Relaxed structures from a DFT study of interstitial H near the interface of pseudomorphic Al0.25Ga0.75N on GaN(0001)

They can include metastable forms and reference structures, such as a clean host or a free molecule. Learned potentials proposed many of the starting structures, and made any amorphous part.

A periodic cell (Al40Ga280HN320, net moment 1 μB), relaxed in HSE06:
641
Lattice="12.7344 11.0283 0 -12.7344 11.0283 0 0 0 25.7721" pbc="T T T"
N -0.001 1.839 0.71
N -4.78 4.595 0.709
N -1.592 4.594 0.709
N 1.59 4.594 0.709
N 4.777 4.595 0.709
N -6.368 7.352 0.667
N -3.186 7.355 0.709
N -0.001 7.353 0.664
N 3.183 7.355 0.709
N 6.366 7.352 0.667
N -11.142 10.108 0.712
N -7.962 10.108 0.711
N -4.775 10.108 0.711
N -1.596 10.109 0.709
N 1.594 10.109 0.709
N 4.772 10.108 0.711
N 7.959 10.108 0.711
N 11.139 10.108 0.712
N -9.552 12.865 0.665
N -6.368 12.868 0.711
N -3.185 12.867 0.667
N -0.001 12.869 0.711
N 3.183 12.867 0.667
N 6.366 12.868 0.711
N 9.549 12.865 0.665
N -4.778 15.623 0.711
N -1.591 15.623 0.712
N 1.589 15.623 0.712
N 4.776 15.623 0.711
N -3.185 18.383 0.712
N -0.001 18.381 0.667
N 3.183 18.383 0.712
Ga -3.187 3.67 1.331
Ga -0.001 3.675 1.343
Ga 3.184 3.67 1.331
Ga -4.781 6.436 1.335
Ga -1.589 6.436 1.33
Ga 1.586 6.436 1.33
Ga 4.779 6.436 1.335
Ga -9.552 9.191 1.348
Ga -6.368 9.185 1.335
Ga -3.185 9.19 1.348
Ga -0.001 9.187 1.331
Ga 3.182 9.19 1.348
Ga 6.366 9.185 1.335
Ga 9.549 9.191 1.348
Ga -7.965 11.95 1.335
Ga 7.962 11.95 1.335
Ga -11.139 11.95 1.335
Ga -4.772 11.95 1.335
Ga -1.598 11.95 1.334
Ga 1.595 11.951 1.334
Ga 4.769 11.95 1.335
Ga 11.136 11.95 1.335
Ga -6.368 14.704 1.347
Ga -3.185 14.699 1.335
Ga -0.001 14.705 1.348
Ga 3.182 14.699 1.335
Ga 6.366 14.704 1.347
Ga -4.782 17.464 1.335
Ga -1.588 17.465 1.335
Ga 1.586 17.465 1.335
Ga 4.779 17.464 1.335
Ga -0.001 20.214 1.335
N -3.19 3.671 3.286
N -0.001 3.676 3.295
N 3.187 3.671 3.286
N -4.778 6.434 3.292
N -1.592 6.435 3.287
N 1.589 6.435 3.286
N 4.775 6.434 3.292
N -9.552 9.191 3.301
N -6.368 9.188 3.293
N -3.184 9.19 3.3
N -0.001 9.194 3.286
N 3.182 9.19 3.3
N 6.365 9.188 3.293
N 9.549 9.191 3.301
N -11.142 11.949 3.293
N -7.961 11.947 3.292
N -4.774 11.948 3.293
N -1.595 11.95 3.292
N 1.593 11.95 3.292
N 4.772 11.948 3.293
N 7.959 11.947 3.292
N 11.139 11.949 3.292
N -6.367 14.704 3.3
N -3.185 14.703 3.292
N -0.001 14.705 3.301
N 3.182 14.703 3.292
N 6.365 14.704 3.3
N -4.779 17.463 3.293
N -1.591 17.463 3.293
N 1.589 17.463 3.293
N 4.776 17.463 3.293
N -0.001 20.217 3.293
Ga -0.001 1.839 3.929
Ga -4.777 4.595 3.928
Ga -1.598 4.593 3.917
Ga 1.595 4.593 3.916
Ga 4.774 4.595 3.928
Ga -6.368 7.352 3.933
Ga -3.184 7.351 3.929
Ga -0.001 7.357 3.92
Ga 3.181 7.351 3.929
Ga 6.365 7.352 3.933
Ga -11.145 10.11 3.93
Ga -7.959 10.109 3.93
Ga -4.777 10.11 3.93
Ga -1.592 10.111 3.928
Ga 1.59 10.111 3.928
Ga 4.774 10.11 3.93
Ga 7.956 10.109 3.93
Ga 11.142 10.11 3.93
Ga -9.551 12.866 3.931
Ga -6.368 12.865 3.929
Ga -3.185 12.867 3.933
Ga -0.001 12.866 3.929
Ga 3.183 12.867 3.933
Ga 6.366 12.865 3.929
Ga 9.548 12.866 3.931
Ga -4.775 15.624 3.929
Ga -1.594 15.625 3.93
Ga 1.591 15.625 3.93
Ga 4.773 15.624 3.929
Ga -3.185 18.38 3.93
Ga -0.001 18.381 3.933
Ga 3.183 18.38 3.93
N -0.001 1.84 5.888
N -4.781 4.595 5.886
N -1.613 4.585 5.866
N 1.61 4.584 5.866
N 4.778 4.595 5.886
N -6.367 7.352 5.888
N -3.183 7.351 5.887
N -0.001 7.374 5.868
N 3.18 7.351 5.887
N 6.365 7.352 5.888
N -11.144 10.11 5.887
N -7.959 10.108 5.887
N -4.776 10.109 5.887
N -1.595 10.114 5.886
N 1.592 10.114 5.886
N 4.774 10.109 5.887
N 7.956 10.108 5.887
N 11.142 10.11 5.887
N -9.549 12.862 5.888
N -6.368 12.866 5.886
N -3.185 12.868 5.888
N -0.001 12.867 5.886
N 3.183 12.868 5.888
N 6.365 12.866 5.886
N 9.547 12.862 5.888
N -4.775 15.624 5.886
N -1.593 15.624 5.886
N 1.591 15.624 5.886
N 4.773 15.624 5.886
N -3.185 18.38 5.886
N -0.001 18.381 5.888
N 3.182 18.38 5.886
Ga -3.192 3.672 6.519
Ga -0.001 3.684 6.516
Ga 3.19 3.673 6.519
Ga -4.775 6.433 6.523
Ga -1.587 6.429 6.516
Ga 1.584 6.429 6.517
Ga 4.773 6.433 6.523
Ga -9.552 9.19 6.523
Ga -6.367 9.19 6.523
Ga -3.184 9.19 6.523
Ga -0.001 9.199 6.519
Ga 3.181 9.19 6.522
Ga 6.365 9.19 6.523
Ga 9.549 9.19 6.523
Ga -11.144 11.948 6.523
Ga -7.958 11.945 6.523
Ga -4.776 11.947 6.523
Ga -1.593 11.95 6.523
Ga 1.591 11.95 6.523
Ga 4.774 11.947 6.523
Ga 7.956 11.945 6.523
Ga 11.142 11.948 6.523
Ga -6.366 14.704 6.522
Ga -3.184 14.706 6.523
Ga -0.001 14.705 6.523
Ga 3.182 14.706 6.523
Ga 6.363 14.704 6.523
Ga -4.776 17.462 6.523
Ga -1.593 17.462 6.523
Ga 1.591 17.462 6.523
Ga 4.774 17.462 6.523
Ga -0.001 20.22 6.523
H -0.001 5.512 7.429
N -3.186 3.676 8.478
N -0.001 3.657 8.499
N 3.184 3.676 8.478
N -4.781 6.434 8.48
N -1.61 6.443 8.497
N 1.608 6.443 8.497
N 4.779 6.434 8.48
N -9.551 9.189 8.481
N -6.369 9.191 8.479
N -3.188 9.195 8.482
N -0.001 9.192 8.478
N 3.185 9.195 8.482
N 6.366 9.191 8.479
N 9.548 9.189 8.481
N -11.142 11.943 8.48
N -7.96 11.947 8.479
N -4.778 11.949 8.479
N -1.593 11.948 8.479
N 1.591 11.948 8.479
N 4.775 11.949 8.479
N 7.957 11.947 8.479
N 11.14 11.943 8.48
N -6.368 14.705 8.481
N -3.185 14.705 8.479
N -0.001 14.705 8.481
N 3.182 14.705 8.479
N 6.366 14.705 8.481
N -4.775 17.461 8.479
N -1.593 17.461 8.479
N 1.59 17.461 8.479
N 4.772 17.461 8.479
N -0.001 20.218 8.479
Ga -0.001 1.819 9.124
Ga -4.776 4.596 9.116
Ga -1.6 4.593 9.124
Ga 1.598 4.593 9.124
Ga 4.774 4.596 9.116
Ga -6.372 7.353 9.114
Ga -3.2 7.36 9.124
Ga -0.001 7.359 9.122
Ga 3.198 7.36 9.124
Ga 6.37 7.353 9.114
Ga -11.143 10.107 9.116
Ga -7.959 10.11 9.116
Ga -4.78 10.113 9.116
Ga -1.593 10.111 9.116
Ga 1.59 10.111 9.116
Ga 4.777 10.113 9.116
Ga 7.957 10.11 9.116
Ga 11.141 10.107 9.116
Ga -9.552 12.865 9.114
Ga -6.369 12.866 9.116
Ga -3.185 12.867 9.114
Ga -0.001 12.865 9.116
Ga 3.183 12.867 9.114
Ga 6.367 12.866 9.116
Ga 9.549 12.865 9.114
Ga -4.775 15.624 9.116
Ga -1.594 15.624 9.116
Ga 1.592 15.624 9.116
Ga 4.773 15.624 9.116
Ga -3.184 18.378 9.116
Ga -0.001 18.38 9.114
Ga 3.182 18.378 9.116
N -0.001 1.831 11.08
N -4.774 4.597 11.074
N -1.596 4.596 11.079
N 1.594 4.596 11.079
N 4.772 4.597 11.074
N -6.37 7.353 11.069
N -3.189 7.352 11.079
N -0.001 7.354 11.073
N 3.187 7.352 11.08
N 6.367 7.353 11.069
N -11.146 10.11 11.074
N -7.958 10.111 11.074
N -4.78 10.112 11.074
N -1.591 10.111 11.074
N 1.589 10.111 11.074
N 4.777 10.112 11.074
N 7.956 10.111 11.074
N 11.143 10.11 11.074
N -9.552 12.866 11.069
N -6.369 12.864 11.073
N -3.185 12.867 11.068
N -0.001 12.864 11.073
N 3.183 12.867 11.068
N 6.367 12.864 11.073
N 9.55 12.866 11.069
N -4.774 15.625 11.073
N -1.595 15.625 11.073
N 1.593 15.625 11.073
N 4.772 15.625 11.073
N -3.184 18.377 11.073
N -0.001 18.38 11.068
N 3.182 18.377 11.073
Ga -3.186 3.673 11.714
Ga -0.001 3.674 11.701
Ga 3.184 3.673 11.714
Ga -4.781 6.434 11.715
Ga -1.593 6.436 11.713
Ga 1.59 6.436 11.713
Ga 4.779 6.434 11.714
Ga -9.552 9.19 11.7
Ga -6.369 9.188 11.712
Ga -3.186 9.193 11.703
Ga -0.001 9.19 11.714
Ga 3.184 9.193 11.703
Ga 6.366 9.188 11.712
Ga 9.549 9.19 11.7
Ga -11.14 11.946 11.715
Ga -7.962 11.948 11.712
Ga -4.775 11.949 11.712
Ga -1.595 11.949 11.711
Ga 1.593 11.949 11.711
Ga 4.773 11.949 11.712
Ga 7.96 11.948 11.712
Ga 11.138 11.946 11.715
Ga -6.368 14.705 11.7
Ga -3.185 14.702 11.711
Ga -0.001 14.704 11.7
Ga 3.182 14.702 11.712
Ga 6.366 14.705 11.7
Ga -4.778 17.462 11.712
Ga -1.591 17.462 11.712
Ga 1.588 17.462 11.712
Ga 4.775 17.463 11.712
Ga -0.001 20.216 11.712
N -0.001 3.676 13.65
N -9.552 9.19 13.649
N 9.55 9.19 13.649
N -6.368 14.705 13.649
N -0.001 14.705 13.649
N 6.366 14.705 13.649
N -3.185 3.641 13.674
N 3.183 3.641 13.674
N -4.808 6.45 13.674
N -1.564 6.451 13.674
N 1.561 6.451 13.674
N 4.805 6.45 13.674
N -6.368 9.156 13.673
N -3.185 9.191 13.651
N -0.001 9.156 13.674
N 3.183 9.191 13.651
N 6.366 9.156 13.673
N -11.113 11.964 13.674
N -7.99 11.965 13.673
N -4.747 11.965 13.673
N -1.623 11.965 13.672
N 1.621 11.965 13.672
N 4.744 11.965 13.673
N 7.988 11.965 13.673
N 11.111 11.964 13.675
N -3.185 14.67 13.672
N 3.182 14.67 13.672
N -4.807 17.479 13.673
N -1.563 17.479 13.672
N 1.56 17.479 13.672
N 4.804 17.479 13.673
N -0.001 20.184 13.673
Ga -0.001 1.84 14.29
Ga -4.779 4.594 14.29
Ga -1.591 4.594 14.29
Ga 1.589 4.594 14.289
Ga 4.776 4.594 14.29
Al -6.369 7.352 14.276
Ga -3.185 7.354 14.29
Al -0.001 7.352 14.276
Ga 3.183 7.355 14.29
Al 6.367 7.353 14.276
Ga -11.142 10.108 14.29
Ga -7.962 10.108 14.289
Ga -4.776 10.109 14.29
Ga -1.595 10.109 14.29
Ga 1.592 10.109 14.29
Ga 4.773 10.109 14.29
Ga 7.959 10.108 14.289
Ga 11.14 10.108 14.29
Al -9.551 12.866 14.277
Ga -6.368 12.868 14.289
Al -3.185 12.867 14.275
Ga -0.001 12.869 14.289
Al 3.182 12.867 14.275
Ga 6.366 12.868 14.289
Al 9.549 12.866 14.277
Ga -4.778 15.622 14.289
Ga -1.591 15.622 14.289
Ga 1.589 15.622 14.289
Ga 4.776 15.622 14.289
Ga -3.185 18.382 14.289
Al -0.001 18.38 14.275
Ga 3.182 18.382 14.289
N -0.001 1.873 16.246
N -4.807 4.578 16.247
N -1.563 4.578 16.246
N 1.56 4.578 16.246
N 4.805 4.578 16.247
N -6.369 7.352 16.171
N -3.185 7.387 16.246
N -0.001 7.352 16.171
N 3.183 7.387 16.246
N 6.366 7.352 16.171
N -11.114 10.092 16.247
N -7.991 10.092 16.246
N -4.747 10.092 16.246
N -1.623 10.092 16.246
N 1.621 10.092 16.246
N 4.744 10.092 16.246
N 7.988 10.092 16.246
N 11.111 10.092 16.247
N -9.552 12.866 16.171
N -6.368 12.901 16.246
N -3.185 12.866 16.17
N -0.001 12.901 16.246
N 3.182 12.866 16.17
N 6.366 12.901 16.246
N 9.55 12.866 16.171
N -4.807 15.606 16.246
N -1.563 15.606 16.246
N 1.56 15.606 16.246
N 4.804 15.606 16.246
N -3.185 18.415 16.246
N -0.001 18.38 16.17
N 3.182 18.415 16.246
Ga -3.185 3.668 16.849
Al -0.001 3.676 16.845
Ga 3.182 3.668 16.849
Ga -4.784 6.438 16.849
Ga -1.586 6.437 16.849
Ga 1.583 6.437 16.849
Ga 4.782 6.438 16.849
Al -9.552 9.19 16.845
Ga -6.369 9.182 16.849
Al -3.185 9.191 16.845
Ga -0.001 9.182 16.849
Al 3.183 9.191 16.845
Ga 6.366 9.182 16.849
Al 9.55 9.19 16.845
Ga -11.136 11.951 16.849
Ga -7.967 11.951 16.849
Ga -4.769 11.952 16.849
Ga -1.6 11.952 16.849
Ga 1.598 11.952 16.849
Ga 4.767 11.952 16.849
Ga 7.965 11.951 16.849
Ga 11.134 11.951 16.849
Al -6.368 14.704 16.845
Ga -3.185 14.696 16.849
Al -0.001 14.704 16.845
Ga 3.182 14.696 16.849
Al 6.366 14.704 16.845
Ga -4.784 17.466 16.849
Ga -1.586 17.466 16.849
Ga 1.583 17.466 16.849
Ga 4.781 17.466 16.849
Ga -0.001 20.21 16.849
N -0.001 3.676 18.737
N -9.552 9.19 18.737
N -3.185 9.19 18.737
N 3.182 9.19 18.737
N 9.55 9.19 18.737
N -6.368 14.704 18.737
N -0.001 14.705 18.737
N 6.366 14.704 18.737
N -3.185 3.639 18.806
N 3.182 3.639 18.806
N -4.809 6.452 18.806
N -1.56 6.452 18.806
N 1.558 6.452 18.806
N 4.807 6.452 18.806
N -6.369 9.153 18.806
N -0.001 9.153 18.806
N 6.366 9.153 18.806
N -11.111 11.966 18.806
N -7.992 11.966 18.806
N -4.744 11.966 18.806
N -1.625 11.966 18.806
N 1.623 11.966 18.806
N 4.742 11.966 18.806
N 7.99 11.966 18.806
N 11.109 11.966 18.806
N -3.185 14.667 18.806
N 3.182 14.667 18.806
N -4.809 17.48 18.806
N -1.561 17.48 18.806
N 1.558 17.48 18.806
N 4.806 17.48 18.806
N -0.001 20.181 18.806
Ga -0.001 1.846 19.41
Ga -4.784 4.591 19.41
Ga -1.586 4.591 19.41
Ga 1.584 4.591 19.41
Ga 4.781 4.591 19.41
Al -6.369 7.352 19.409
Ga -3.185 7.36 19.41
Al -0.001 7.352 19.409
Ga 3.183 7.36 19.41
Al 6.366 7.352 19.409
Ga -11.137 10.105 19.41
Ga -7.967 10.105 19.41
Ga -4.77 10.106 19.41
Ga -1.6 10.106 19.41
Ga 1.597 10.106 19.41
Ga 4.768 10.105 19.41
Ga 7.965 10.105 19.41
Ga 11.135 10.105 19.41
Al -9.552 12.866 19.409
Ga -6.368 12.874 19.41
Al -3.185 12.867 19.409
Ga -0.001 12.874 19.41
Al 3.182 12.866 19.409
Ga 6.366 12.874 19.41
Al 9.55 12.866 19.409
Ga -4.783 15.62 19.41
Ga -1.586 15.62 19.41
Ga 1.584 15.62 19.41
Ga 4.781 15.62 19.41
Ga -3.185 18.388 19.41
Al -0.001 18.38 19.409
Ga 3.182 18.388 19.41
N -6.369 7.352 21.298
N -0.001 7.352 21.298
N 6.366 7.352 21.298
N -9.552 12.866 21.298
N -3.185 12.867 21.299
N 3.183 12.867 21.299
N 9.55 12.866 21.298
N -0.001 18.381 21.299
N -0.001 1.875 21.367
N -4.809 4.577 21.368
N -1.561 4.577 21.367
N 1.558 4.577 21.367
N 4.807 4.577 21.368
N -3.185 7.39 21.367
N 3.183 7.39 21.367
N -11.111 10.091 21.368
N -7.993 10.091 21.368
N -4.745 10.091 21.368
N -1.625 10.091 21.367
N 1.623 10.091 21.368
N 4.742 10.091 21.368
N 7.99 10.091 21.368
N 11.109 10.091 21.368
N -6.368 12.904 21.368
N -0.001 12.904 21.368
N 6.366 12.904 21.368
N -4.809 15.605 21.368
N -1.561 15.605 21.368
N 1.558 15.605 21.368
N 4.806 15.605 21.368
N -3.185 18.418 21.368
N 3.182 18.418 21.368
Ga -3.185 3.667 21.971
Al -0.001 3.676 21.972
Ga 3.183 3.667 21.971
Ga -4.784 6.438 21.971
Ga -1.586 6.438 21.97
Ga 1.583 6.438 21.97
Ga 4.782 6.438 21.971
Al -9.552 9.19 21.973
Ga -6.368 9.182 21.971
Al -3.185 9.191 21.972
Ga -0.001 9.182 21.971
Al 3.183 9.191 21.972
Ga 6.366 9.182 21.971
Al 9.55 9.19 21.973
Ga -11.136 11.952 21.971
Ga -7.968 11.952 21.971
Ga -4.769 11.952 21.971
Ga -1.601 11.952 21.971
Ga 1.598 11.952 21.971
Ga 4.767 11.952 21.971
Ga 7.965 11.952 21.971
Ga 11.134 11.952 21.971
Al -6.368 14.704 21.972
Ga -3.185 14.696 21.971
Al -0.001 14.705 21.972
Ga 3.182 14.696 21.971
Al 6.366 14.704 21.972
Ga -4.784 17.466 21.971
Ga -1.585 17.466 21.971
Ga 1.583 17.466 21.971
Ga 4.782 17.466 21.971
Ga -0.001 20.21 21.971
N -3.185 3.636 23.927
N 3.183 3.636 23.927
N -0.001 3.676 23.865
N -4.811 6.453 23.927
N -1.559 6.453 23.927
N 1.557 6.453 23.927
N 4.809 6.453 23.927
N -9.552 9.19 23.866
N -6.368 9.151 23.928
N -3.185 9.191 23.865
N -0.001 9.151 23.927
N 3.183 9.191 23.865
N 6.366 9.151 23.928
N 9.55 9.19 23.866
N -11.11 11.967 23.927
N -7.994 11.967 23.928
N -4.742 11.967 23.928
N -1.627 11.968 23.927
N 1.625 11.968 23.927
N 4.74 11.967 23.928
N 7.992 11.967 23.928
N 11.107 11.967 23.927
N -6.368 14.704 23.865
N -3.185 14.665 23.928
N -0.001 14.705 23.866
N 3.182 14.665 23.928
N 6.365 14.704 23.865
N -4.811 17.481 23.928
N -1.559 17.482 23.928
N 1.556 17.482 23.928
N 4.808 17.481 23.928
N -0.001 20.179 23.928
Ga -0.001 1.843 24.529
Ga -4.782 4.593 24.529
Ga -1.589 4.593 24.528
Ga 1.587 4.593 24.528
Ga 4.779 4.593 24.529
Al -6.368 7.352 24.539
Ga -3.185 7.358 24.529
Al -0.001 7.353 24.537
Ga 3.183 7.358 24.529
Al 6.366 7.352 24.539
Ga -11.139 10.107 24.53
Ga -7.964 10.107 24.53
Ga -4.772 10.107 24.53
Ga -1.598 10.107 24.529
Ga 1.595 10.107 24.529
Ga 4.77 10.107 24.53
Ga 7.962 10.107 24.53
Ga 11.137 10.107 24.53
Al -9.552 12.866 24.538
Ga -6.368 12.871 24.53
Al -3.185 12.867 24.539
Ga -0.001 12.872 24.53
Al 3.182 12.867 24.539
Ga 6.366 12.871 24.53
Al 9.549 12.866 24.538
Ga -4.781 15.621 24.53
Ga -1.589 15.621 24.53
Ga 1.586 15.621 24.53
Ga 4.778 15.621 24.53
Ga -3.185 18.386 24.53
Al -0.001 18.381 24.54
Ga 3.182 18.386 24.53
